Relaxed structures from a DFT study of an O vacancy holding one H in amorphous InGaZnO4 of low density (5.24 g/cm³)

They can include metastable forms and reference structures, such as a clean host or a free molecule. Learned potentials proposed many of the starting structures, and made any amorphous part.

A periodic cell (Ga24HIn24O95Zn24, charge +1), relaxed in r2SCAN:
168
Lattice="13.1922 0 0 0 13.1922 0 0 0 13.1922" pbc="T T T"
O 3.576 1.785 0.01
Ga 8.252 0.757 0.347
O 9.938 6.798 0.366
O 6.046 8.272 0.389
O 12.348 11.791 0.429
In 11.636 0.57 0.53
O 11.502 2.721 0.46
O 2.717 12.461 0.558
O 7.167 5.451 0.845
Zn 12.84 4.05 0.894
O 0.6 0.842 0.97
Ga 9.885 3.341 1.119
O 12.828 6.017 1.303
O 8.45 2.268 1.373
Zn 7.238 11.203 1.441
O 1.385 9.775 1.52
In 0.997 11.846 1.623
Zn 4.419 6.247 1.698
O 5.383 12.126 1.659
O 8.376 12.725 1.718
O 3.336 4.599 1.775
In 4.116 0.565 2.006
O 2.706 7.294 1.988
In 10.839 6.524 2.216
Zn 1.088 2.16 2.286
Zn 5.895 8.615 2.298
O 10.263 4.5 2.492
In 1.509 5.656 2.451
O 10.964 0.468 2.551
Ga 7.434 5.91 2.586
O 4.228 9.588 2.618
O 0.454 3.868 2.843
Ga 2.53 8.952 2.768
O 5.465 1.973 2.912
Zn 7.329 2.417 2.927
O 7.165 9.933 2.896
O 2.807 1.848 3.006
O 5.768 6.727 2.982
Zn 4.091 3.36 3.081
O 8.865 6.995 3.102
Ga 9.266 0.003 3.307
O 0.045 11.864 3.426
O 3.055 12.337 3.385
O 7.221 4.306 3.488
O 11.891 7.523 3.726
In 4.839 11.238 3.69
Ga 12.268 0.166 3.831
Zn 8.319 8.761 3.949
O 0.398 1.425 4.155
O 8.639 1.514 4.222
Zn 10.088 4.544 4.397
O 1.784 9.227 4.44
O 6.028 12.808 4.381
O 1.349 6.217 4.464
O 9.116 11.778 4.485
O 4.157 4.365 4.69
Zn 5.033 6.056 4.738
Zn 11.449 9.033 4.68
In 2.287 0.511 4.751
Zn 5.428 1.319 4.945
Zn 0.746 10.794 4.904
In 0.102 3.376 4.972
O 11.887 4.916 5.004
Ga 12.789 6.473 4.962
O 11.267 0.088 5.303
Ga 7.194 4.173 5.306
O 9.7 9.279 5.341
O 4.261 7.681 5.385
O 7.25 8.098 5.435
O 5.52 10.442 5.549
In 7.291 11.583 5.508
In 2.266 7.65 5.725
O 3.693 1.601 5.821
O 8.886 4.778 5.765
O 12.265 10.265 5.843
Zn 10.607 11.495 5.78
O 6.688 2.536 5.906
Ga 5.642 8.693 6.021
O 1.531 12.186 6.021
Ga 8.229 1.513 6.058
Ga 3.484 3.442 6.125
O 6.33 5.565 6.161
Zn 8.115 6.546 6.178
O 1.687 3.782 6.27
O 0.085 7.394 6.543
O 12.461 2.681 6.819
O 7.664 13.163 6.83
In 11.322 1.063 7.096
Ga 9.299 9.094 7.13
O 9.474 2.233 7.274
O 7.981 10.433 7.425
Zn 12.44 9.099 7.526
O 4.334 3.875 7.671
O 9.019 7.358 7.654
O 10.441 12.409 7.67
O 2.562 7.146 7.81
Ga 1.231 12.043 7.787
Zn 0.691 3.379 7.9
Zn 6.03 4.831 7.915
O 5.58 8.627 7.906
Ga 0.849 6.599 8.143
O 13.077 0.072 8.326
O 10.675 9.648 8.259
Zn 8.541 12.332 8.274
O 0.36 10.541 8.531
Ga 9.224 3.485 8.644
O 7.772 4.632 8.74
Ga 6.822 9.719 8.722
O 2.756 12.403 8.739
O 0.322 5.05 8.901
Zn 2.982 1.036 9.061
In 4.205 7.645 9.149
In 11.692 11.604 9.123
O 13.049 7.802 9.174
O 1.459 2.185 9.291
O 10.326 4.89 9.439
O 5.111 5.726 9.503
In 8.75 6.465 9.51
O 3.083 9.399 9.648
O 6.08 11.112 9.643
In 4.02 3.836 9.688
O 4.485 1.818 9.819
Ga 13.093 1.215 9.863
Zn 11.816 6.332 9.894
O 7.941 8.816 9.862
In 4.035 11.23 9.864
O 9.588 2.355 10.133
Zn 9.846 9.399 10.14
In 1.066 9.192 10.164
O 8.692 12.519 10.154
O 11.646 0.142 10.465
O 10.362 7.459 10.609
Ga 9.85 0.628 10.745
O 12.49 2.743 10.657
O 11.392 10.436 10.777
O 2.689 4.726 10.92
In 0.746 4.195 10.951
O 5.34 7.971 10.986
In 10.808 3.768 11.238
Zn 7.063 12.098 11.173
H 1.375 0.683 11.422
O 7.763 6.382 11.42
O 4.405 12.543 11.44
In 5.811 5.695 11.532
O 12.329 5.436 11.594
In 5.132 1.462 11.732
O 5.124 3.698 11.762
O 0.878 10.481 11.82
O 1.398 7.797 11.939
In 7.205 8.921 11.922
O 6.926 0.627 12.283
O 9.159 9.431 12.264
Ga 10.383 8.123 12.387
Ga 12.255 10.478 12.372
O 9.848 0.627 12.597
Ga 4.481 8.027 12.63
O 9.429 4.158 12.689
O 3.528 9.566 12.737
O 6.634 10.871 12.661
Zn 13.062 6.919 12.761
Ga 2.011 0.771 12.862
In 3.283 4.077 12.915
O 4.263 6.203 12.907
O 1.219 3.651 13.002
Ga 8.559 5.731 12.963
O 12.019 8.696 12.967
Ga 1.718 9.268 12.988
In 4.544 11.336 13.15

A periodic cell (Ga24HIn24O95Zn24, charge +1), relaxed in HSE06:
168
Lattice="13.1922 0 0 0 13.1922 0 0 0 13.1922" pbc="T T T"
O 3.58 1.781 0.02
Ga 8.253 0.773 0.344
O 9.942 6.774 0.351
O 6.042 8.283 0.364
O 12.328 11.787 0.407
In 11.623 0.563 0.552
O 11.52 2.69 0.553
O 2.707 12.453 0.585
O 7.183 5.444 0.831
Zn 12.85 4.041 0.915
O 0.592 0.828 0.968
Ga 9.9 3.339 1.133
O 12.831 6.014 1.312
O 8.452 2.283 1.364
Zn 7.237 11.216 1.435
O 1.389 9.776 1.507
In 0.956 11.831 1.578
O 5.374 12.121 1.649
Zn 4.402 6.249 1.683
O 8.38 12.737 1.712
O 3.33 4.599 1.763
In 4.125 0.55 2.039
O 2.693 7.291 1.999
In 10.825 6.518 2.205
Zn 1.089 2.137 2.302
Zn 5.889 8.615 2.278
O 10.26 4.509 2.502
In 1.51 5.652 2.456
O 10.974 0.415 2.566
Ga 7.433 5.908 2.568
O 4.229 9.584 2.642
Ga 2.531 8.954 2.763
O 5.466 1.967 2.917
Zn 7.332 2.423 2.922
O 0.479 3.86 2.858
O 7.161 9.929 2.875
O 2.811 1.832 3.004
O 5.766 6.719 2.958
Zn 4.08 3.354 3.082
O 8.857 7.004 3.064
Ga 9.266 13.178 3.309
O 0.092 11.873 3.413
O 3.128 12.352 3.439
O 7.227 4.313 3.483
O 11.862 7.482 3.741
In 4.874 11.227 3.693
Ga 12.289 0.149 3.836
Zn 8.303 8.751 3.942
O 0.41 1.412 4.169
O 8.653 1.503 4.215
Zn 10.126 4.542 4.416
O 1.791 9.216 4.438
O 6.057 12.797 4.378
O 1.353 6.226 4.46
O 9.115 11.777 4.502
O 4.149 4.368 4.689
Zn 5.046 6.058 4.731
Zn 11.421 9.004 4.679
In 2.301 0.5 4.763
Zn 5.439 1.307 4.943
Zn 0.757 10.789 4.903
In 0.126 3.357 4.981
O 11.921 4.889 5.027
Ga 12.798 6.456 4.965
O 11.297 0.068 5.309
Ga 7.212 4.176 5.295
O 4.264 7.671 5.409
O 7.229 8.079 5.42
O 9.682 9.258 5.353
O 5.546 10.443 5.55
In 7.297 11.598 5.529
In 2.273 7.646 5.716
O 3.701 1.603 5.806
O 8.892 4.796 5.751
O 12.264 10.244 5.817
Zn 10.617 11.487 5.787
O 6.712 2.539 5.886
Ga 8.241 1.514 6.047
Ga 5.642 8.696 6.024
O 1.529 12.187 6.03
Ga 3.495 3.437 6.124
O 6.332 5.546 6.158
Zn 8.101 6.548 6.193
O 1.698 3.766 6.27
O 0.088 7.383 6.541
O 12.475 2.657 6.818
O 7.67 13.176 6.833
In 11.332 1.053 7.083
Ga 9.289 9.096 7.14
O 9.491 2.229 7.259
O 7.981 10.44 7.432
Zn 12.444 9.112 7.522
O 4.331 3.851 7.684
O 8.961 7.377 7.687
O 10.451 12.41 7.676
O 2.561 7.172 7.807
Ga 1.227 12.05 7.793
Zn 0.691 3.39 7.9
Zn 6.023 4.816 7.91
O 5.58 8.647 7.908
Ga 0.856 6.608 8.139
O 13.07 0.068 8.332
O 10.675 9.641 8.251
Zn 8.55 12.348 8.277
O 0.354 10.551 8.542
Ga 9.221 3.476 8.627
O 7.777 4.619 8.722
Ga 6.813 9.745 8.727
O 2.749 12.407 8.745
O 0.342 5.061 8.9
Zn 2.965 1.037 9.108
In 4.213 7.657 9.135
In 11.696 11.614 9.127
O 13.066 7.814 9.171
O 1.432 2.176 9.298
O 10.328 4.893 9.411
O 5.096 5.73 9.498
In 8.753 6.433 9.508
O 6.057 11.146 9.617
In 4.025 3.841 9.695
O 3.092 9.408 9.659
Ga 13.068 1.231 9.855
O 4.468 1.829 9.853
Zn 11.823 6.362 9.893
O 7.92 8.877 9.894
In 4.028 11.245 9.858
O 9.59 2.37 10.124
Zn 9.835 9.396 10.135
In 1.086 9.19 10.158
O 8.666 12.568 10.155
O 11.63 0.161 10.443
O 10.34 7.46 10.603
O 12.484 2.751 10.685
Ga 9.844 0.646 10.75
O 11.339 10.479 10.779
O 2.68 4.691 10.92
In 0.738 4.199 10.959
O 5.34 7.971 10.97
In 10.805 3.796 11.196
Zn 7.03 12.135 11.16
H 1.402 0.678 11.434
O 7.765 6.314 11.391
O 4.392 12.542 11.443
In 5.8 5.704 11.52
O 12.33 5.447 11.573
In 5.125 1.482 11.753
O 5.115 3.713 11.77
O 0.854 10.467 11.807
O 1.393 7.806 11.935
In 7.194 8.963 11.928
O 6.913 0.655 12.293
O 9.142 9.413 12.301
Ga 10.361 8.112 12.388
Ga 12.231 10.467 12.354
O 9.852 0.642 12.6
Ga 4.483 8.038 12.607
O 6.615 10.894 12.646
O 9.484 4.152 12.693
O 3.529 9.572 12.742
Zn 13.06 6.919 12.768
Ga 2.022 0.764 12.882
In 3.277 4.078 12.912
Ga 8.567 5.704 12.943
O 4.262 6.219 12.889
O 12.001 8.692 12.942
O 1.219 3.679 13.002
Ga 1.719 9.273 12.976
In 4.531 11.348 13.147

A periodic cell (Ga24HIn24O95Zn24, net moment 1 μB), relaxed in r2SCAN:
168
Lattice="13.1922 0 0 0 13.1922 0 0 0 13.1922" pbc="T T T"
O 3.719 1.838 0.127
Ga 8.34 0.778 0.319
O 9.94 6.857 0.409
O 6.068 8.27 0.383
O 12.393 11.807 0.429
O 2.761 12.506 0.495
In 11.67 0.574 0.556
O 11.552 2.687 0.644
Zn 12.885 4.04 0.9
O 7.193 5.454 0.879
O 0.642 0.839 1.006
Ga 9.941 3.348 1.207
O 12.852 6.01 1.295
O 8.509 2.26 1.402
Zn 7.262 11.226 1.446
O 1.42 9.811 1.515
Zn 4.426 6.266 1.695
In 1.073 11.9 1.65
O 5.402 12.127 1.685
O 8.432 12.729 1.679
O 3.349 4.615 1.787
In 4.166 0.602 2.002
O 2.702 7.293 1.991
In 10.863 6.517 2.234
Zn 1.098 2.166 2.326
Zn 5.921 8.623 2.293
In 1.523 5.647 2.482
O 10.985 0.442 2.58
O 10.27 4.523 2.575
Ga 7.451 5.924 2.618
O 4.24 9.579 2.61
Ga 2.536 8.951 2.765
Zn 7.352 2.434 2.929
O 0.464 3.87 2.898
O 7.196 9.934 2.883
O 2.829 1.842 3.028
O 5.491 2.003 2.95
O 5.774 6.733 2.985
Zn 4.085 3.366 3.102
O 8.889 7.004 3.122
Ga 9.276 0.019 3.292
O 3.016 12.325 3.327
O 0.057 11.86 3.439
O 7.243 4.317 3.516
In 4.806 11.24 3.685
O 11.918 7.494 3.751
Ga 12.269 0.151 3.889
Zn 8.353 8.778 3.946
O 0.423 1.399 4.175
O 8.638 1.51 4.236
O 1.796 9.218 4.439
O 9.099 11.773 4.429
O 5.981 12.806 4.387
Zn 10.104 4.554 4.474
O 1.372 6.215 4.488
O 4.106 4.374 4.713
Zn 5.016 6.045 4.726
Zn 11.493 9.017 4.691
In 2.309 0.487 4.758
Zn 0.768 10.796 4.913
Zn 5.44 1.335 4.962
In 0.066 3.315 5.027
Ga 12.814 6.441 4.991
O 11.9 4.899 5.08
Ga 7.2 4.17 5.333
O 9.736 9.303 5.338
O 11.286 0.108 5.373
O 4.259 7.679 5.371
O 7.26 8.081 5.393
O 5.525 10.423 5.531
In 7.287 11.58 5.473
In 2.271 7.654 5.744
Zn 10.595 11.487 5.713
O 3.699 1.606 5.81
O 8.883 4.769 5.825
O 12.299 10.247 5.85
O 6.699 2.536 5.932
Ga 5.66 8.672 5.992
O 1.66 12.115 6.039
Ga 8.237 1.502 6.08
O 6.317 5.575 6.147
Ga 3.451 3.43 6.15
Zn 8.108 6.552 6.198
O 1.65 3.737 6.327
O 0.104 7.366 6.569
O 12.394 2.605 6.839
O 7.636 13.143 6.805
Ga 9.356 9.112 7.134
In 11.272 0.981 7.287
O 9.422 2.208 7.358
O 7.982 10.389 7.409
Zn 12.489 9.057 7.527
O 10.337 12.234 7.546
O 9.056 7.375 7.63
O 4.323 3.881 7.684
O 2.571 7.109 7.817
Ga 1.277 11.998 7.802
Zn 0.603 3.301 7.932
Zn 5.988 4.881 7.912
O 5.622 8.537 7.874
Ga 0.866 6.535 8.165
O 10.729 9.587 8.303
Zn 8.495 12.281 8.264
O 13.115 13.163 8.306
O 0.402 10.469 8.519
Ga 9.139 3.538 8.651
O 7.742 4.748 8.71
Ga 6.848 9.638 8.7
O 2.741 12.408 8.838
O 0.283 5.004 8.916
In 11.68 11.586 8.999
In 4.215 7.639 9.143
O 13.09 7.755 9.2
Zn 2.78 1.015 9.364
O 1.3 2.216 9.421
O 10.317 4.914 9.423
O 5.077 5.732 9.517
In 8.778 6.529 9.513
O 3.116 9.384 9.632
O 6.075 10.997 9.62
O 11.171 0.465 9.693
In 3.991 3.844 9.7
O 4.372 1.817 9.91
Zn 11.858 6.288 9.911
O 7.984 8.772 9.859
In 4.061 11.22 9.863
Ga 12.991 1.05 10.035
O 8.454 12.636 10.117
O 9.267 2.54 10.25
In 1.111 9.156 10.155
Zn 9.894 9.43 10.181
Ga 9.614 0.762 10.643
O 10.42 7.47 10.62
O 11.321 10.682 10.798
O 12.364 2.62 10.866
O 2.633 4.69 10.942
In 0.719 4.003 10.957
O 5.377 7.973 10.983
H 0.454 0.114 11.147
In 10.743 3.791 11.219
Zn 6.892 12.146 11.174
O 7.809 6.367 11.442
O 4.635 12.518 11.414
In 5.843 5.721 11.521
O 12.371 5.384 11.604
O 5.145 3.743 11.743
In 5.178 1.526 11.776
O 0.898 10.467 11.783
In 7.226 8.952 11.921
O 1.45 7.792 11.957
O 9.195 9.438 12.235
O 6.965 0.694 12.322
Ga 12.285 10.528 12.336
Ga 10.419 8.128 12.395
O 9.917 0.663 12.499
Ga 4.501 8.042 12.622
Zn 13.108 6.885 12.726
O 3.546 9.583 12.717
O 6.65 10.873 12.687
O 9.533 4.213 12.798
Ga 2.054 0.902 12.866
In 3.303 4.098 12.921
O 4.28 6.218 12.903
O 12.069 8.725 12.89
O 1.261 3.551 13.043
Ga 8.585 5.749 13.005
Ga 1.729 9.285 12.986
In 4.556 11.351 13.17

A periodic cell (Ga24HIn24O95Zn24, net moment 1 μB), relaxed in HSE06:
168
Lattice="13.1922 0 0 0 13.1922 0 0 0 13.1922" pbc="T T T"
O 3.725 1.822 0.137
Ga 8.334 0.789 0.316
O 9.94 6.84 0.395
O 6.073 8.277 0.358
O 12.368 11.805 0.408
O 2.749 12.487 0.524
In 11.655 0.572 0.565
O 11.557 2.665 0.722
Zn 12.884 4.034 0.925
O 7.208 5.445 0.868
O 0.635 0.829 0.986
Ga 9.943 3.35 1.214
O 12.85 6.011 1.307
O 8.503 2.272 1.39
Zn 7.262 11.235 1.437
O 1.423 9.811 1.506
In 1.021 11.884 1.599
Zn 4.409 6.268 1.681
O 5.394 12.124 1.669
O 8.434 12.741 1.675
O 3.345 4.615 1.776
In 4.171 0.588 2.03
O 2.69 7.291 2.004
In 10.846 6.514 2.225
Zn 1.101 2.144 2.328
Zn 5.917 8.621 2.272
In 1.522 5.643 2.483
O 10.996 0.395 2.587
O 10.264 4.532 2.576
Ga 7.449 5.92 2.603
O 4.244 9.573 2.636
Ga 2.539 8.955 2.763
Zn 7.353 2.435 2.927
O 0.489 3.863 2.907
O 7.194 9.929 2.862
O 2.83 1.83 3.022
O 5.49 1.995 2.952
O 5.771 6.726 2.964
Zn 4.077 3.36 3.104
O 8.877 7.013 3.086
Ga 9.28 0.003 3.293
O 0.103 11.876 3.426
O 3.095 12.342 3.381
O 7.242 4.321 3.51
In 4.848 11.232 3.685
O 11.884 7.457 3.766
Ga 12.288 0.141 3.892
Zn 8.336 8.768 3.942
O 0.436 1.391 4.183
O 8.654 1.501 4.23
O 1.803 9.208 4.439
O 9.104 11.772 4.447
O 6.02 12.795 4.381
Zn 10.144 4.546 4.486
O 1.371 6.223 4.482
O 4.105 4.374 4.715
Zn 5.03 6.047 4.724
Zn 11.464 8.998 4.684
In 2.323 0.48 4.765
Zn 0.781 10.795 4.911
Zn 5.455 1.321 4.962
In 0.097 3.299 5.034
Ga 12.819 6.429 4.993
O 11.936 4.872 5.091
Ga 7.217 4.173 5.322
O 9.72 9.286 5.348
O 11.316 0.098 5.378
O 4.262 7.671 5.396
O 7.244 8.064 5.386
O 5.554 10.426 5.529
In 7.299 11.594 5.494
In 2.276 7.648 5.734
Zn 10.61 11.488 5.722
O 3.709 1.605 5.795
O 8.89 4.785 5.803
O 12.298 10.232 5.82
O 6.723 2.538 5.913
Ga 5.659 8.677 5.995
O 1.649 12.125 6.048
Ga 8.254 1.505 6.072
O 6.322 5.556 6.146
Ga 3.467 3.422 6.152
Zn 8.1 6.552 6.213
O 1.667 3.716 6.33
O 0.105 7.359 6.564
O 12.411 2.588 6.833
O 7.647 13.156 6.807
Ga 9.349 9.114 7.143
In 11.289 0.978 7.28
O 9.44 2.214 7.345
O 7.985 10.395 7.421
Zn 12.494 9.074 7.521
O 10.351 12.242 7.556
O 4.326 3.857 7.699
O 9.016 7.391 7.657
O 2.567 7.134 7.812
Ga 1.27 12.01 7.809
Zn 0.6 3.313 7.936
Zn 5.985 4.869 7.91
O 5.616 8.561 7.878
Ga 0.869 6.549 8.162
O 10.729 9.59 8.293
Zn 8.505 12.297 8.267
O 13.1 13.155 8.318
O 0.4 10.477 8.524
Ga 9.138 3.534 8.641
O 7.75 4.744 8.697
Ga 6.843 9.655 8.706
O 2.729 12.418 8.848
O 0.298 5.018 8.914
In 11.684 11.599 9.008
In 4.219 7.652 9.13
O 13.105 7.769 9.199
Zn 2.752 1.014 9.429
O 1.262 2.212 9.437
O 10.317 4.916 9.408
O 5.058 5.736 9.513
In 8.778 6.513 9.515
O 3.122 9.392 9.648
O 6.058 11.024 9.596
O 11.163 0.484 9.692
In 3.993 3.845 9.705
In 4.057 11.234 9.845
O 4.352 1.826 9.942
Zn 11.864 6.307 9.907
O 7.967 8.802 9.879
Ga 12.968 1.063 10.055
O 8.444 12.668 10.118
O 9.271 2.552 10.242
In 1.121 9.163 10.15
Zn 9.889 9.426 10.175
Ga 9.613 0.777 10.647
O 10.403 7.469 10.616
O 11.301 10.695 10.79
O 12.354 2.627 10.915
O 2.627 4.652 10.943
In 0.709 4.003 10.974
O 5.376 7.974 10.967
H 0.417 0.09 11.146
In 10.739 3.811 11.191
Zn 6.873 12.169 11.161
O 7.803 6.312 11.418
O 4.608 12.515 11.412
In 5.83 5.729 11.508
O 12.373 5.394 11.587
In 5.173 1.544 11.791
O 5.134 3.756 11.752
O 0.881 10.457 11.78
In 7.222 8.983 11.921
O 1.441 7.803 11.953
O 9.185 9.429 12.247
O 6.95 0.713 12.327
Ga 12.266 10.518 12.321
Ga 10.403 8.122 12.395
O 9.912 0.674 12.503
Ga 4.509 8.052 12.601
Zn 13.106 6.884 12.734
O 3.55 9.584 12.733
O 6.636 10.887 12.67
O 9.571 4.211 12.797
Ga 2.075 0.876 12.873
In 3.296 4.095 12.921
O 4.28 6.232 12.886
O 12.049 8.725 12.878
Ga 8.589 5.727 12.987
Ga 1.733 9.287 12.978
O 1.258 3.591 13.05
In 4.547 11.361 13.16

A periodic cell (Ga24HIn24O95Zn24, charge -1), relaxed in r2SCAN:
168
Lattice="13.1922 0 0 0 13.1922 0 0 0 13.1922" pbc="T T T"
In 4.591 11.298 0.004
O 3.774 1.826 0.149
Ga 8.38 0.785 0.313
O 9.929 6.875 0.404
O 6.065 8.253 0.374
O 12.384 11.796 0.433
In 11.734 0.606 0.486
O 2.822 12.458 0.526
O 11.572 2.676 0.829
O 0.712 0.827 0.892
O 7.201 5.452 0.901
Zn 12.84 4.083 0.962
Ga 9.941 3.35 1.258
O 12.84 6.054 1.308
O 8.506 2.264 1.407
Zn 7.291 11.231 1.444
O 1.426 9.812 1.505
In 1.075 11.913 1.616
Zn 4.473 6.254 1.659
O 5.444 12.132 1.685
O 8.468 12.726 1.659
O 3.408 4.612 1.782
In 4.158 0.598 1.971
O 2.738 7.3 1.974
Zn 1.125 2.174 2.215
In 10.86 6.54 2.232
Zn 5.932 8.621 2.284
In 1.568 5.638 2.444
O 11.015 0.393 2.538
O 10.244 4.559 2.604
Ga 7.469 5.925 2.636
O 4.259 9.597 2.588
Ga 2.556 8.961 2.75
O 5.495 1.987 2.95
Zn 7.351 2.422 2.937
O 0.52 3.873 2.904
O 7.212 9.928 2.872
O 2.821 1.84 3.002
O 5.787 6.736 2.985
Zn 4.087 3.347 3.108
O 8.896 7.025 3.122
Ga 9.313 0.009 3.273
O 0.127 11.886 3.449
O 3.067 12.331 3.353
O 7.25 4.314 3.524
In 4.85 11.252 3.674
O 11.92 7.503 3.752
Ga 12.286 0.158 3.862
Zn 8.377 8.794 3.945
O 0.431 1.41 4.133
O 8.663 1.5 4.22
O 1.821 9.24 4.429
O 9.121 11.757 4.407
O 6.047 12.799 4.379
Zn 10.132 4.57 4.509
O 1.398 6.231 4.455
In 2.303 0.495 4.738
O 4.093 4.372 4.714
Zn 5.005 6.036 4.708
Zn 11.533 9.029 4.696
Zn 5.449 1.315 4.936
Zn 0.824 10.835 4.948
In 0.108 3.312 5.015
Ga 12.841 6.444 4.965
O 11.935 4.901 5.07
O 11.292 0.115 5.345
Ga 7.203 4.174 5.339
O 9.766 9.305 5.334
O 4.267 7.683 5.351
O 7.276 8.091 5.383
O 5.544 10.424 5.528
In 7.321 11.568 5.477
In 2.278 7.667 5.729
Zn 10.619 11.489 5.691
O 3.717 1.604 5.758
O 8.884 4.782 5.836
O 12.335 10.263 5.844
O 6.704 2.531 5.907
Ga 5.669 8.669 5.975
Ga 8.238 1.497 6.058
O 6.314 5.586 6.134
O 1.698 12.153 6.098
Ga 3.464 3.405 6.154
Zn 8.106 6.563 6.199
O 1.665 3.712 6.364
O 0.122 7.369 6.548
O 12.395 2.61 6.806
O 7.649 13.142 6.801
Ga 9.383 9.12 7.129
In 11.251 0.996 7.265
O 9.4 2.24 7.332
O 7.994 10.38 7.402
Zn 12.529 9.081 7.529
O 10.322 12.21 7.513
O 9.077 7.383 7.617
O 4.361 3.841 7.674
O 2.577 7.112 7.799
Zn 5.957 4.926 7.907
O 5.642 8.505 7.855
Ga 1.291 12.096 7.87
Zn 0.59 3.258 7.957
Ga 0.875 6.524 8.151
O 10.752 9.586 8.301
Zn 8.502 12.278 8.264
O 13.035 13.164 8.294
O 0.419 10.498 8.519
Ga 9.101 3.562 8.624
O 7.723 4.797 8.692
Ga 6.847 9.629 8.683
O 0.261 5.006 8.908
In 11.677 11.608 8.976
In 4.211 7.653 9.131
O 2.616 12.506 9.062
O 13.122 7.771 9.18
O 10.312 4.912 9.389
O 11.021 0.626 9.533
O 1.083 2.206 9.54
O 5.009 5.718 9.498
In 8.787 6.548 9.503
O 3.15 9.415 9.614
O 6.066 10.996 9.575
In 3.978 3.738 9.675
O 7.988 8.766 9.845
In 4.062 11.3 9.828
Zn 11.892 6.281 9.879
O 4.252 1.723 9.981
Ga 12.8 1.061 10.099
In 1.143 9.188 10.128
O 8.422 12.654 10.111
Zn 2.492 0.915 10.236
Zn 9.905 9.438 10.172
O 9.154 2.61 10.257
Ga 9.534 0.828 10.618
O 10.442 7.464 10.592
O 11.294 10.735 10.784
O 2.616 4.553 10.935
In 0.675 3.921 11.033
O 5.394 7.959 10.967
H 13.085 13.07 11.099
O 12.261 2.547 11.164
In 10.688 3.826 11.198
Zn 6.872 12.138 11.177
O 7.815 6.346 11.438
O 4.73 12.474 11.448
In 5.837 5.703 11.461
O 12.357 5.385 11.582
O 5.178 3.731 11.706
In 5.216 1.526 11.784
O 0.908 10.471 11.777
O 1.46 7.79 11.937
In 7.237 8.931 11.918
O 9.21 9.419 12.205
O 7.017 0.71 12.308
Ga 12.289 10.55 12.306
Ga 10.441 8.115 12.371
O 9.941 0.712 12.462
Ga 4.502 8.016 12.602
Ga 2.159 0.754 12.674
Zn 13.128 6.866 12.706
O 3.552 9.555 12.714
O 6.688 10.847 12.693
O 9.565 4.226 12.844
O 12.083 8.735 12.848
In 3.322 4.045 12.92
O 4.289 6.193 12.868
Ga 8.58 5.746 13.016
Ga 1.729 9.278 12.976
O 1.248 3.731 13.136
